Relaxed structures: P-4m2 AlInP2(001) [zincblende (100)] on Fm-3m NiO(100)

2 cells of AlInP2(001) on 2 of NiO(100), with [110] along [01-1]; the film is strained by +3.8% and +3.6% in the plane and −4.1% along its normal. The learned potential PET-MAD placed the film on the substrate, for up to three pairs of terminations. DFT then relaxed up to 6 Å on each side of the interface, with the rest of the substrate held and the rest of the film rigid, and the same atoms of each slab alone.

The interface (8 Al, 8 In, 36 Ni, 36 O and 16 P atoms), relaxed in r2SCAN+rVV10:
104
Lattice="0 5.8625 0 -5.8727 0 0 0 0 53.76" pbc="T T F"
O -4.407 1.442 7.404
O -1.47 1.442 7.404
Ni -2.939 2.907 7.419
Ni -0.003 2.907 7.419
O -4.407 4.373 7.404
O -1.471 4.373 7.404
Ni -2.939 5.839 7.416
Ni -0.003 5.839 7.416
Ni -4.407 1.441 9.515
Ni -1.471 1.441 9.515
O -2.939 2.906 9.537
O -0.003 2.906 9.537
Ni -4.407 4.372 9.515
Ni -1.471 4.372 9.515
O -2.938 5.838 9.533
O -0.002 5.838 9.533
O -4.405 1.441 11.636
O -1.469 1.441 11.636
Ni -2.937 2.906 11.618
Ni -0.001 2.906 11.618
O -4.406 4.372 11.636
O -1.469 4.372 11.636
Ni -2.938 5.838 11.617
Ni -0.001 5.838 11.617
Ni -4.404 1.44 13.728
Ni -1.468 1.44 13.728
O -2.936 2.906 13.728
O 0 2.906 13.728
Ni -4.404 4.371 13.728
Ni -1.468 4.371 13.728
O -2.936 5.837 13.728
O 0 5.837 13.728
O -4.404 1.445 15.802
O -1.468 1.445 15.802
Ni -2.936 2.911 15.802
Ni 0 2.911 15.802
O -4.404 4.376 15.802
O -1.468 4.376 15.802
Ni -2.936 5.842 15.802
Ni 0 5.842 15.802
Ni -4.404 1.45 17.877
Ni -1.468 1.45 17.877
O -2.936 2.916 17.877
O 0 2.916 17.877
Ni -4.404 4.382 17.877
Ni -1.468 4.382 17.877
O -2.936 5.847 17.877
O 0 5.847 17.877
O -4.404 1.452 19.967
O -1.467 1.452 19.959
Ni -5.87 2.916 19.973
Ni -2.937 2.916 19.957
O -4.403 4.383 19.958
O -1.467 4.383 19.953
Ni -5.87 5.851 19.958
Ni -2.937 5.851 19.973
O -5.857 0.001 22.039
O -2.949 2.905 22.038
Ni -1.467 4.39 22.015
O -2.944 0.002 22.062
Ni -4.403 1.459 22.062
Ni -1.465 1.458 22.06
O -5.861 2.914 22.061
Ni -4.402 4.389 22.058
O -1.467 4.393 24.005
O -1.467 1.461 24.088
Ni -2.899 2.973 24.061
O -4.403 4.393 24.087
Ni -0.038 5.822 24.064
O -4.405 1.461 24.204
Ni -0.048 2.976 24.249
Ni -2.888 5.804 24.249
In -4.4 1.458 26.403
P -0.205 3.132 26.864
P -2.725 5.644 26.866
Al -1.464 1.456 28.163
Al -4.402 4.386 28.164
P -5.854 0.004 29.431
P -2.948 2.905 29.431
In -4.4 1.453 30.945
In -1.463 4.384 30.918
P -5.868 2.919 32.424
P -2.932 5.85 32.424
Al -1.464 1.452 33.66
Al -4.4 4.383 33.66
P -2.933 2.917 34.897
P -5.869 5.848 34.897
In -4.401 1.452 36.386
In -1.464 4.383 36.386
P -5.868 2.919 37.877
P -2.932 5.85 37.877
Al -1.464 1.452 39.112
Al -4.4 4.383 39.112
P -2.933 2.917 40.349
P -5.869 5.848 40.349
In -4.401 1.452 41.839
In -1.464 4.383 41.839
P -0.004 2.932 43.326
P -2.92 5.841 43.326
Al -1.465 1.456 44.586
Al -4.399 4.388 44.588
P -5.661 0.196 45.895
P -3.137 2.716 45.892
In -1.458 4.383 46.136

The strained slab of P-4m2 AlInP2(001) [zincblende (100)] alone (8 Al, 8 In and 16 P atoms), relaxed in r2SCAN+rVV10:
32
Lattice="0 5.8625 0 -5.8727 0 0 0 0 33.6" pbc="T T F"
In -4.401 1.444 7.008
P -0.201 3.117 7.292
P -2.726 5.635 7.291
Al -1.464 1.445 8.593
Al -4.4 4.376 8.594
P -2.939 2.903 9.852
P -5.862 5.848 9.852
In -1.465 4.376 11.336
In -4.401 1.445 11.351
P -5.87 2.909 12.836
P -2.934 5.84 12.836
Al -1.466 1.443 14.071
Al -4.402 4.374 14.071
P -2.935 2.907 15.308
P -5.871 5.838 15.308
In -4.403 1.442 16.798
In -1.467 4.374 16.798
P -5.87 2.909 18.288
P -2.934 5.84 18.288
Al -1.466 1.443 19.524
Al -4.402 4.374 19.524
P -2.935 2.907 20.761
P -5.871 5.838 20.761
In -4.403 1.442 22.25
In -1.467 4.374 22.25
P -0.006 2.922 23.738
P -2.922 5.831 23.737
Al -1.467 1.446 24.997
Al -4.402 4.378 24.999
P -5.663 0.186 26.307
P -3.139 2.707 26.303
In -1.46 4.373 26.547
